Relaxed structures: amorphous Bi63Pb37 oxide

A learned potential made each cell by melting and quenching, and DFT then relaxed it at 0 K.

A cell of the glass, with its volume free (Bi28O58Pb16), relaxed in r2SCAN+rVV10:
102
Lattice="12.5745 0 0 0 12.5745 0 0 0 12.5745" pbc="T T T"
O 3.166 3.944 0.286
Bi 11.075 9.654 0.324
Bi 9.5 0.801 0.548
Bi 7.207 4.036 0.66
O 7.464 6.463 0.805
O 2.473 7.159 0.904
O 10.678 7.383 0.882
O 0.448 8.91 0.862
Pb 4.37 6.024 1.102
O 4.979 8.369 1.142
O 8.47 9.104 1.052
Bi 3.02 9.311 1.186
O 11.044 1.983 1.442
Bi 0.384 6.773 1.463
Bi 2.096 2.789 1.645
O 0.578 4.17 1.939
Bi 5.648 0.393 2.047
O 5.807 3.023 1.978
Bi 10.774 4.017 2.08
O 8.553 4.088 2.242
Bi 8.952 7.295 2.209
O 3.765 11.77 2.289
O 8.187 0.874 2.357
Bi 8.706 10.625 2.841
O 11.029 11.819 2.994
O 6.542 11.403 3.183
O 2.933 3.63 3.39
O 10.25 9.107 3.406
O 7.686 8.742 3.589
Bi 11.946 1.009 3.668
Bi 12.297 10.099 3.663
Bi 8.135 2.387 3.887
O 5.34 1.157 4.015
O 10.258 2.583 4.049
Pb 5.053 3.459 3.997
O 2.265 9.469 3.971
O 1.093 6.841 4.324
Pb 5.741 8.049 4.291
Bi 3.253 11.319 4.32
O 0.966 11.981 4.259
Pb 1.179 4.653 4.646
O 4.95 9.971 4.945
Bi 6.465 11.934 5.242
O 8.418 10.713 5.26
Bi 2.658 7.786 5.375
O 8.168 0.808 5.49
Bi 8.914 8.633 5.581
O 11.424 0.72 5.738
O 11.812 10.304 5.743
O 2.848 5.36 5.962
O 8.35 3.773 6.135
O 6.941 8.153 6.283
Pb 10.514 2.973 6.469
Pb 0.499 11.998 6.536
Pb 9.533 12.04 6.915
O 1.62 8.762 6.985
Bi 8.238 5.58 7.245
O 10.495 5.557 7.174
Bi 11.88 8.67 7.323
Pb 7.041 2.032 7.431
Bi 3.961 4.28 7.384
O 5.688 5.463 7.467
O 9.675 9.385 7.603
Pb 5.812 9.841 7.577
O 3.53 11.212 7.601
O 7.35 12.301 7.971
O 9.213 1.979 8.123
Bi 12.259 5.203 8.234
O 4.276 8.417 8.487
Bi 3.409 0.535 8.591
O 12.526 10.193 8.602
Bi 2.451 9.76 8.77
O 3.361 5.701 8.852
O 12.123 7.055 9.146
O 8.056 4.823 9.155
Bi 5.241 6.684 9.307
O 6.926 9.94 9.647
Pb 9.06 8.97 9.699
O 1.858 12.298 9.718
O 6.985 2.107 9.766
O 11.376 4.097 9.772
O 3.712 3.05 9.862
O 4.901 0.109 10.011
Bi 8.967 3.027 10.044
Bi 7.243 11.995 10.035
Bi 11.436 12.039 9.971
O 9.502 11.158 10.258
Bi 2.704 4.684 10.837
Pb 0.781 8.063 10.874
O 11.216 8.759 11.042
O 10.668 1.307 11.075
Pb 5.257 2.061 11.167
O 4.398 5.894 11.338
Pb 10.493 6.215 11.331
Pb 12.13 2.951 11.593
O 2.82 10.058 11.759
O 12.315 11.351 11.758
Pb 1.937 12.048 11.94
O 0.157 6.191 11.974
O 8.148 2.219 12.38
Pb 6.726 8.336 12.354
O 10.54 4.206 12.525

A cell of the glass, with its volume free (Bi26O55Pb16), relaxed in r2SCAN+rVV10:
97
Lattice="12.4292 0 0 0 12.4292 0 0 0 12.4292" pbc="T T T"
O 11.973 3.838 0.007
Bi 5.266 10.144 0.132
Bi 5.575 2.847 0.262
O 4.908 0.569 0.371
O 0.198 1.091 0.755
O 6.795 4.588 0.785
Bi 1.875 4.835 0.81
O 0.538 6.549 0.756
Bi 4.97 6.68 1.04
Bi 2.19 8.902 1.038
Bi 2.075 0.093 1.308
O 3.572 10.648 1.289
O 3.941 3.399 1.482
O 9.448 5.503 1.484
O 11.136 8.455 1.48
O 0.887 10.735 1.555
Bi 11.559 2.608 1.743
O 6.603 2.17 1.983
O 3.098 6.283 2.083
O 5.518 8.669 2.099
Pb 5.812 0.167 2.434
Pb 11.33 6.361 2.453
O 0.526 4.065 2.576
Pb 7.865 4.368 2.763
Pb 7.766 8.03 2.927
O 6.5 6.2 2.975
Pb 11.878 9.841 2.993
O 1.308 8.658 3.504
O 4.284 1.183 3.634
Bi 4.678 3.239 3.597
O 0.142 1.576 3.688
Pb 4.689 9.497 4.01
Bi 2.026 6.785 4.149
Pb 9.6 1.401 4.382
O 10.612 3.413 4.446
O 2.859 3.744 4.642
Bi 0.541 3.422 4.743
O 3.876 7.568 4.819
O 6.57 8.577 4.807
O 8.609 6.656 4.86
Pb 6.089 6.399 5.285
Bi 0.46 12.412 5.346
O 11.63 5.753 5.665
Bi 9.702 4.776 5.831
O 10.869 0.321 5.872
O 8.365 2.36 5.941
O 5.305 2.766 5.945
O 1.263 1.677 6.326
Pb 8.614 8.415 6.275
Bi 3.93 1.061 6.431
O 1.592 7.064 6.378
Pb 3.561 4.538 6.646
Pb 8.523 11.663 6.911
O 6.039 0.346 6.974
Pb 11.889 9.512 6.975
O 0.542 11.435 7.345
Bi 6.937 2.272 7.424
Bi 2.75 8.418 7.434
O 1.352 4.368 7.527
O 7.077 7.241 7.461
Bi 12.342 6.001 7.655
O 3.535 2.63 7.882
O 10.59 4.58 7.934
O 10.114 7.543 7.962
O 10.287 10.748 8.048
O 3.573 12.366 8.446
Pb 11.325 0.288 8.546
O 8.611 0.85 8.538
Pb 1.427 2.388 8.461
O 0.961 8.79 8.546
O 7.655 10.147 8.557
Bi 5.431 11.23 8.596
O 3.683 7.114 8.783
Bi 9.067 5.996 8.924
Bi 6.214 7.927 9.274
O 6.075 0.388 9.81
Bi 9.34 9.699 9.814
Bi 4.004 5.294 9.861
O 5.983 5.915 10.063
Bi 1.534 10.585 10.05
O 8.107 7.787 10.23
O 11.958 11.245 10.292
O 10.38 5.782 10.638
O 4.366 10.906 10.639
Bi 3.971 0.622 10.723
Bi 8.199 0.887 10.662
Bi 10.895 3.466 10.666
O 10.383 1.267 11.077
O 8.733 11.322 11.108
O 8.88 3.598 11.382
O 1.217 9.121 11.557
O 2.104 12.224 11.621
O 3.481 5.686 11.809
Pb 11.731 7.815 11.771
Bi 8.406 5.567 12.043
O 4.214 8.374 12.15
Pb 11.113 11.908 12.264

A cell of the glass, with its volume free (Bi28O58Pb16), relaxed in r2SCAN+rVV10:
102
Lattice="12.6534 0 0 0 12.6534 0 0 0 12.6534" pbc="T T T"
O 6.078 6.837 0.328
Bi 4.618 8.451 0.251
O 1.501 1.513 0.373
O 7.824 11.855 0.509
Pb 10.162 3.885 0.566
O 9.298 7.879 0.569
Bi 12.225 1.088 1.049
O 2.417 9.395 0.955
Bi 7.889 1.265 1.118
Bi 11.217 7.022 1.141
Bi 5.781 11.392 1.051
O 0.428 11.712 1.086
O 12.246 3.463 1.219
O 3.434 12.25 1.237
Pb 11.251 10.437 1.304
Pb 4.035 1.759 2.055
O 2.357 3.799 2.11
Bi 7.71 6.984 2.069
Pb 1.699 7.521 2.139
O 6.172 0.528 2.206
O 10.009 5.491 2.19
O 4.123 7.538 2.351
O 6.73 8.885 2.411
Bi 2.158 10.904 2.387
O 9.468 0.582 2.452
O 12.613 9.225 2.493
O 7.828 3.001 2.679
Bi 4.178 5.179 2.74
O 12.634 1.491 3.095
O 4.404 10.541 3.108
Pb 0.529 3.878 3.324
O 6.325 5.7 3.6
Pb 8.31 11.752 3.74
O 12.092 6.838 3.806
O 9.108 7.704 3.826
Bi 5.147 8.743 3.772
O 4.881 3.326 3.86
O 3.242 1.02 4.018
Pb 10.056 2.08 4.049
O 2.027 8.537 4.1
Bi 6.898 3.76 4.356
O 2.946 5.567 4.388
Pb 10.244 5.902 4.432
Bi 12.539 8.726 4.671
Bi 0.872 0.536 4.877
O 10.077 10.758 4.909
O 8.572 0.806 5.203
O 1.297 2.536 5.449
O 11.434 0.879 5.569
Bi 3.572 2.417 5.591
Pb 8.847 8.949 5.63
Bi 4.504 11.82 5.742
Pb 2.964 7.314 5.83
O 5.626 1.344 5.939
O 0.829 7.243 6.348
O 10.665 8.142 6.508
O 2.913 0.362 6.626
Bi 0.628 4.828 6.684
O 3.202 10.269 6.714
Bi 10.754 11.896 6.681
O 0.102 11.29 6.751
Bi 7.279 0.74 7.081
Pb 10.164 3.183 7.429
Pb 5.245 5.221 7.383
O 5.867 11.577 7.416
O 2.507 5.137 7.533
O 7.863 2.857 7.659
O 11.794 5.928 7.938
Bi 12.258 7.996 8.064
Bi 2.077 11.343 8.091
O 0.04 3.486 8.411
O 10.624 1.351 8.578
Bi 9.084 6.455 8.573
Pb 4.661 8.914 8.628
O 7.148 5.384 8.674
O 4.487 6.675 8.903
Pb 3.713 1.993 9.019
O 5.119 3.808 9.095
O 6.085 1.267 9.222
O 9.808 4.581 9.362
O 2.635 9.488 9.444
O 3.773 12.214 9.408
Bi 12.466 1.697 9.5
Bi 7.136 3.329 9.575
Pb 2.753 5.52 9.789
O 1.021 7.044 9.823
O 10.693 7.507 9.783
Bi 5.798 11.892 9.807
Bi 11.816 5.101 10.163
O 8.203 7.179 10.423
Bi 6.172 6.526 10.78
O 5.606 8.573 10.751
O 11.862 2.911 11.058
Bi 1.555 8.656 11.135
O 3.284 2.014 11.172
Bi 9.646 8.742 11.262
Bi 2.823 0.044 11.813
O 3.105 7.321 11.835
O 5.053 12.388 11.836
O 10.933 5.65 12.16
O 11.609 8.908 12.207
Pb 1.579 3.667 12.602

A cell of the glass, with its volume free (Bi28O58Pb16), relaxed in r2SCAN+rVV10:
102
Lattice="12.6183 0 0 0 12.6183 0 0 0 12.6183" pbc="T T T"
O 2.178 1.033 0.102
O 4.778 2.551 0.113
O 12.52 11.899 0.324
O 9.962 4.068 0.595
Bi 0.944 9.765 0.574
O 2.68 8.483 0.668
O 7.149 5.378 0.825
O 12.55 2.417 0.883
O 3.976 5.281 0.925
O 9.78 0.507 1.234
Bi 7.685 0.293 1.29
O 8.169 8.517 1.476
Pb 10.49 11.008 1.479
Bi 0.853 0.578 1.748
Pb 8.983 6.486 1.737
O 7.839 2.432 1.788
Bi 4.729 3.576 1.911
Pb 10.52 2.57 2.089
Bi 2.291 6.592 2.2
Pb 3.985 9.804 2.239
O 2.673 3.055 2.254
O 1.842 10.743 2.271
O 0.355 7.477 2.772
O 11.873 11.964 3.28
O 5.514 1.27 3.355
O 3.479 7.96 3.372
O 9.291 10.917 3.633
O 2.494 0.718 3.888
Bi 7.238 2.523 4.085
O 2.004 5.276 4.057
Bi 12.02 5.573 4.135
Bi 1.814 3.174 4.185
Bi 12.539 8.886 4.319
O 8.255 0.744 4.448
O 3.677 10.516 4.44
Pb 1.569 11.486 4.549
O 10.084 4.654 4.598
Pb 7.333 11.285 4.571
Bi 10.477 12.138 4.878
Bi 4.344 0.707 4.984
O 11.351 7.351 5.15
O 3.58 2.788 5.32
Pb 8.384 5.702 5.566
Bi 3.595 8.718 5.578
O 1.493 8.527 5.762
O 11.271 10.29 5.901
O 5.969 1.998 6.107
O 8.228 3.473 6.055
O 12.483 4.728 6.085
O 8.601 11.051 6.392
Bi 10.597 3.569 6.615
Bi 9.606 9.172 6.58
Bi 5.031 3.799 6.77
O 3.353 10.164 7.245
O 9.763 5.459 7.334
Bi 7.785 1.789 7.56
Pb 12.247 6.345 7.852
O 6.953 6.639 8.119
Bi 1.491 9.927 8.196
O 6.697 3.557 8.345
O 3.989 2.982 8.398
Bi 10.923 11.755 8.53
Bi 1.259 3.31 8.567
O 11.776 3.945 8.634
O 10.092 9.463 8.592
O 12.013 1.098 8.713
O 9.328 2.909 8.669
Bi 4.188 12.405 8.709
Pb 4.723 6.353 8.798
O 1.575 5.381 8.87
Pb 7.057 8.806 8.852
O 2.126 11.799 9.056
O 6.477 0.911 9.167
Pb 8.286 5.153 9.154
O 2.349 8.699 9.703
O 9.583 0.199 9.853
O 5.259 8.12 9.943
Bi 10.905 2.324 9.997
O 12.193 10.943 9.996
O 4.995 11.022 10.06
Bi 5.341 2.796 10.168
O 3.834 1.045 10.416
O 12.064 7.011 10.353
Bi 7.643 12.09 10.447
O 0.811 2.846 10.577
O 5.224 5.121 10.562
Pb 1.621 6.589 10.823
O 8.191 8.547 10.794
Pb 10.586 8.798 10.942
Bi 0.936 12.487 10.873
Bi 3.855 9.459 11.049
Bi 11.149 5.3 11.654
O 2.132 10.87 11.77
O 7.237 0.93 11.913
Pb 7.91 3.567 12.432
Pb 5.461 6.41 12.392
Pb 4.272 0.371 12.527
O 10.187 6.927 12.522
Bi 7.176 9.299 12.514
O 8.348 11.08 12.526
Bi 1.644 3.341 12.56
O 0.412 5.282 12.608

A cell of the glass, with its volume free (Bi28O58Pb16), relaxed in r2SCAN+rVV10:
102
Lattice="12.6268 0 0 0 12.6268 0 0 0 12.6268" pbc="T T T"
O 2.65 3.433 0.16
O 5.648 3.355 0.613
O 6.349 10.354 0.634
O 12.402 2.8 0.803
O 6.22 0.482 1.041
O 7.371 6.783 1.007
Bi 1.419 1.549 1.057
Bi 4.165 10.862 1.154
O 3.985 8.704 1.311
Pb 12.08 10.651 1.319
O 0.068 6.472 1.381
Bi 9.183 7.805 1.384
Bi 7.179 2.252 1.677
Bi 11.428 4.847 1.815
Pb 3.808 4.054 1.977
O 2.104 10.631 2.14
O 0.119 0.08 2.35
O 10.082 11.274 2.289
Bi 1.969 8.542 2.544
O 2.312 2.379 2.786
O 9.918 6.345 2.884
O 7.974 8.54 2.933
Bi 6.314 7.154 3.14
O 4.823 11.156 3.103
Bi 10.5 0.417 3.309
O 5.357 2.614 3.347
O 7.221 5.075 3.343
O 0.039 9.64 3.326
Bi 7.188 10.954 3.434
O 12.4 4.449 3.729
O 8.29 0.572 3.77
Pb 1.014 11.53 4.134
Pb 0.726 2.57 4.44
O 3.018 8.614 4.39
Bi 4.457 0.898 4.46
Bi 10.519 9.663 4.524
O 6.059 9.272 4.553
Bi 8.961 5.745 4.717
O 11.297 11.79 4.819
Bi 6.099 3.921 4.982
Pb 0.636 6.13 4.988
O 6.186 12.097 5.106
O 7.061 6.81 5.205
Bi 4.24 10.174 5.164
O 8.558 10.5 5.19
O 8 3.118 5.356
O 1.721 4.212 5.712
O 9.537 7.698 5.666
Bi 7.715 0.917 5.79
O 2.81 1.524 5.833
O 5.74 1.851 5.926
Pb 7.482 8.83 6.302
O 11.739 9.227 6.335
Bi 4.107 6.875 6.615
O 11.816 5.925 6.781
O 4.513 8.908 6.942
O 2.08 7.156 7.024
Bi 2.422 2.955 7.3
Pb 1.365 9.339 7.346
O 4.328 3.745 7.476
Pb 10.709 3.963 7.501
Bi 10.804 7.785 7.542
Bi 6.674 5.674 8.406
O 9.025 4.827 8.542
O 4.654 6.496 8.611
Bi 0.949 5.934 8.653
O 0.116 7.868 8.72
Bi 5.408 2.252 8.769
O 10.358 9.914 9.107
O 2.146 10.431 9.242
O 11.776 4.717 9.309
Pb 4.656 10.556 9.268
Bi 11.075 11.842 9.277
O 6.298 3.986 9.638
Bi 8.537 8.858 9.803
O 3.662 2.341 9.949
O 7.245 6.777 10.094
O 6.809 10.007 10.272
Pb 9.702 5.832 10.453
O 9.53 12.441 10.544
Bi 8.454 2.53 10.591
O 6.453 1.56 10.824
O 10.886 2.266 10.782
O 1.294 6.061 10.824
Pb 3.331 4.453 10.897
O 12.358 11.543 10.945
O 4.164 9.324 11.057
O 5.02 11.965 11.111
Bi 12.485 3.583 11.166
Bi 1.755 10.858 11.205
O 8.403 4.406 11.662
Bi 7.055 12.063 11.836
Pb 12.317 7.3 11.928
O 8.551 8.799 11.913
Pb 4.461 1.362 12.043
O 11.279 5.012 12.033
Pb 6.438 5.278 12.034
Pb 3.174 7.612 11.98
Bi 6.25 8.67 12.005
O 1.408 8.935 12.12
Pb 10.62 0.682 12.351
O 8.603 1.703 12.579
